Relaxed crystal structures

KLa5C2Cl10 (P21/c), relaxed in r2SCAN+rVV10:
{"group": "P2_1/c", "cell": {"a": 8.531, "b": 15.013, "c": 17.042, "beta": 119.61}, "sites": [["K", "4e", 0.016, 0.0511, 0.2638], ["La", "4e", 0.0351, 0.2329, 0.9579], ["La", "4e", 0.3248, 0.0577, 0.5769], ["La", "4e", 0.3358, 0.0315, 0.0846], ["La", "4e", 0.3816, 0.2431, 0.2314], ["La", "4e", 0.4138, 0.7399, 0.4409], ["C", "4e", 0.3357, 0.1886, 0.0817], ["C", "4e", 0.3318, 0.2132, 0.5819], ["Cl", "4e", 0.0097, 0.547, 0.5902], ["Cl", "4e", 0.0115, 0.7251, 0.3765], ["Cl", "4e", 0.0433, 0.5817, 0.0686], ["Cl", "4e", 0.2381, 0.7379, 0.2434], ["Cl", "4e", 0.2591, 0.2218, 0.3725], ["Cl", "4e", 0.2933, 0.0725, 0.7371], ["Cl", "4e", 0.3355, 0.5522, 0.4174], ["Cl", "4e", 0.331, 0.5696, 0.9325], ["Cl", "4e", 0.344, 0.6827, 0.5891], ["Cl", "4e", 0.3913, 0.0537, 0.2682]]}

NaMgB13C (Ima2), relaxed in r2SCAN+rVV10:
{"group": "Ima2", "cell": {"a": 5.8, "b": 8.138, "c": 10.602}, "sites": [["Mg", "4a", 0, 0, 0.255], ["Na", "4b", 0.25, 0.393, 0.2506], ["B", "4b", 0.25, 0.728, 0.1686], ["B", "4b", 0.25, 0.7236, 0.3354], ["B", "4b", 0.25, 0.9289, 0.0807], ["B", "4b", 0.25, 0.9177, 0.4218], ["B", "8c", 0.411, 0.5908, 0.0647], ["B", "8c", 0.4082, 0.5855, 0.4378], ["B", "8c", 0.5072, 0.8017, 0.0779], ["B", "8c", 0.4971, 0.792, 0.4256], ["B", "4b", 0.25, 0.1267, 0.3772], ["C", "4b", 0.25, 0.1213, 0.1352]]}

KB5C (P31), relaxed in r2SCAN+rVV10:
{"group": "P3_1", "cell": {"a": 5.819, "c": 7.117}, "sites": [["K", "3a", 0.3296, -0.004, 0.5], ["C", "3a", 0.5297, 0.1107, 0.0959], ["B", "3a", 0.2422, 0.1145, 0.0946], ["B", "3a", 0.2405, 0.8183, 0.1045], ["B", "3a", 0.1469, 0.9054, 0.8991], ["B", "3a", 0.4447, 0.9045, 0.9087], ["B", "3a", 0.4447, 0.2071, 0.8951]]}

RbB5C (P31), relaxed in r2SCAN+rVV10:
{"group": "P3_1", "cell": {"a": 5.893, "c": 7.21}, "sites": [["Rb", "3a", 0.3305, -0.0033, 0.5], ["C", "3a", 0.5283, 0.1086, 0.0962], ["B", "3a", 0.2423, 0.1124, 0.0958], ["B", "3a", 0.2408, 0.8177, 0.1036], ["B", "3a", 0.1469, 0.9061, 0.9009], ["B", "3a", 0.4431, 0.9055, 0.9085], ["B", "3a", 0.4435, 0.2064, 0.897]]}

NaLiB12C2 (Imma), relaxed in r2SCAN:
{"group": "Imma", "cell": {"a": 5.642, "b": 10.224, "c": 8.029}, "sites": [["Na", "4e", 0, 0.25, 0.6466], ["Li", "4c", 0.25, 0.25, 0.25], ["B", "8h", 0, 0.1674, 0.9766], ["B", "8h", 0, 0.0857, 0.1763], ["B", "16j", 0.1619, 0.0628, 0.8388], ["B", "16j", 0.2586, 0.0804, 0.0495], ["C", "8h", 0, 0.1448, 0.3708]]}

GeSi3C4 (P3m1), relaxed in r2SCAN+rVV10:
{"group": "P3m1", "cell": {"a": 3.112, "c": 10.191}, "sites": [["Ge", "1a", 0, 0, 0], ["C", "1a", 0, 0, 0.1952], ["Si", "1b", "1/3", "2/3", 0.2546], ["C", "1b", "1/3", "2/3", 0.44], ["Si", "1c", "2/3", "1/3", 0.5013], ["C", "1c", "2/3", "1/3", 0.6872], ["Si", "1b", "1/3", "2/3", 0.7474], ["C", "1b", "1/3", "2/3", 0.931]]}

GeSi5C6 (P3m1), relaxed in r2SCAN+rVV10:
{"group": "P3m1", "cell": {"a": 3.1, "c": 15.217}, "sites": [["Ge", "1a", 0, 0, 0], ["C", "1a", 0, 0, 0.1306], ["Si", "1b", "1/3", "2/3", 0.1707], ["C", "1b", "1/3", "2/3", 0.2948], ["Si", "1c", "2/3", "1/3", 0.3356], ["C", "1c", "2/3", "1/3", 0.4596], ["Si", "1a", 0, 0, 0.5008], ["C", "1a", 0, 0, 0.6252], ["Si", "1c", "2/3", "1/3", 0.6659], ["C", "1c", "2/3", "1/3", 0.79], ["Si", "1b", "1/3", "2/3", 0.8307], ["C", "1b", "1/3", "2/3", 0.9536]]}

GeSi7C8 (P3m1), relaxed in r2SCAN+rVV10:
{"group": "P3m1", "cell": {"a": 3.093, "c": 20.26}, "sites": [["Ge", "1a", 0, 0, 0], ["C", "1a", 0, 0, 0.0981], ["Si", "1b", "1/3", "2/3", 0.1282], ["C", "1b", "1/3", "2/3", 0.2214], ["Si", "1c", "2/3", "1/3", 0.2524], ["C", "1c", "2/3", "1/3", 0.3459], ["Si", "1b", "1/3", "2/3", 0.3765], ["C", "1b", "1/3", "2/3", 0.4696], ["Si", "1a", 0, 0, 0.5006], ["C", "1a", 0, 0, 0.5941], ["Si", "1b", "1/3", "2/3", 0.6246], ["C", "1b", "1/3", "2/3", 0.7178], ["Si", "1c", "2/3", "1/3", 0.7488], ["C", "1c", "2/3", "1/3", 0.8423], ["Si", "1b", "1/3", "2/3", 0.8727], ["C", "1b", "1/3", "2/3", 0.9651]]}

GeSi8C9 (P3m1), relaxed in r2SCAN+rVV10:
{"group": "P3m1", "cell": {"a": 3.091, "c": 45.564}, "sites": [["Ge", "1a", 0, 0, -0.0001], ["C", "1a", 0, 0, 0.0431], ["Ge", "1b", "1/3", "2/3", 0.0584], ["C", "1b", "1/3", "2/3", 0.1021], ["Si", "1a", 0, 0, 0.1156], ["C", "1a", 0, 0, 0.1572], ["Si", "1b", "1/3", "2/3", 0.1708], ["C", "1b", "1/3", "2/3", 0.2122], ["Si", "1c", "2/3", "1/3", 0.226], ["C", "1c", "2/3", "1/3", 0.2675], ["Si", "1b", "1/3", "2/3", 0.2811], ["C", "1b", "1/3", "2/3", 0.3226], ["Si", "1a", 0, 0, 0.3363], ["C", "1a", 0, 0, 0.3779], ["Si", "1b", "1/3", "2/3", 0.3915], ["C", "1b", "1/3", "2/3", 0.4329], ["Si", "1c", "2/3", "1/3", 0.4467], ["C", "1c", "2/3", "1/3", 0.4883], ["Si", "1b", "1/3", "2/3", 0.5019], ["C", "1b", "1/3", "2/3", 0.5433], ["Si", "1a", 0, 0, 0.5571], ["C", "1a", 0, 0, 0.5986], ["Si", "1b", "1/3", "2/3", 0.6123], ["C", "1b", "1/3", "2/3", 0.6537], ["Si", "1c", "2/3", "1/3", 0.6675], ["C", "1c", "2/3", "1/3", 0.709], ["Si", "1b", "1/3", "2/3", 0.7226], ["C", "1b", "1/3", "2/3", 0.764], ["Si", "1a", 0, 0, 0.7778], ["C", "1a", 0, 0, 0.8194], ["Si", "1b", "1/3", "2/3", 0.833], ["C", "1b", "1/3", "2/3", 0.8744], ["Si", "1c", "2/3", "1/3", 0.8882], ["C", "1c", "2/3", "1/3", 0.9298], ["Si", "1b", "1/3", "2/3", 0.9433], ["C", "1b", "1/3", "2/3", 0.9844]]}

GeSi8C9 (P63cm), relaxed in r2SCAN+rVV10:
{"group": "P6_3cm", "cell": {"a": 5.355, "c": 15.172}, "sites": [["Ge", "2a", 0, 0, 0], ["Si", "4b", "1/3", "2/3", -0.0003], ["C", "2a", 0, 0, 0.1295], ["C", "4b", "1/3", "2/3", 0.1252], ["Si", "6c", 0.3341, 0, 0.1674], ["C", "6c", 0.3331, 0, 0.2918], ["Si", "6c", 0.6652, 0, 0.3328], ["C", "6c", 0.6554, 0, 0.4568]]}

GeSi8C9 (I-4m2), relaxed in r2SCAN+rVV10:
{"group": "I-4m2", "cell": {"a": 9.28, "c": 4.375}, "sites": [["Ge", "2a", 0, 0, 0], ["Si", "8i", 0.3345, 0, -0.0007], ["Si", "8g", 0.3322, 0.3322, 0], ["C", "2c", 0, 0.5, 0.25], ["C", "8i", 0.1722, 0, 0.7414], ["C", "8h", 0.3334, 0.8334, 0.25]]}
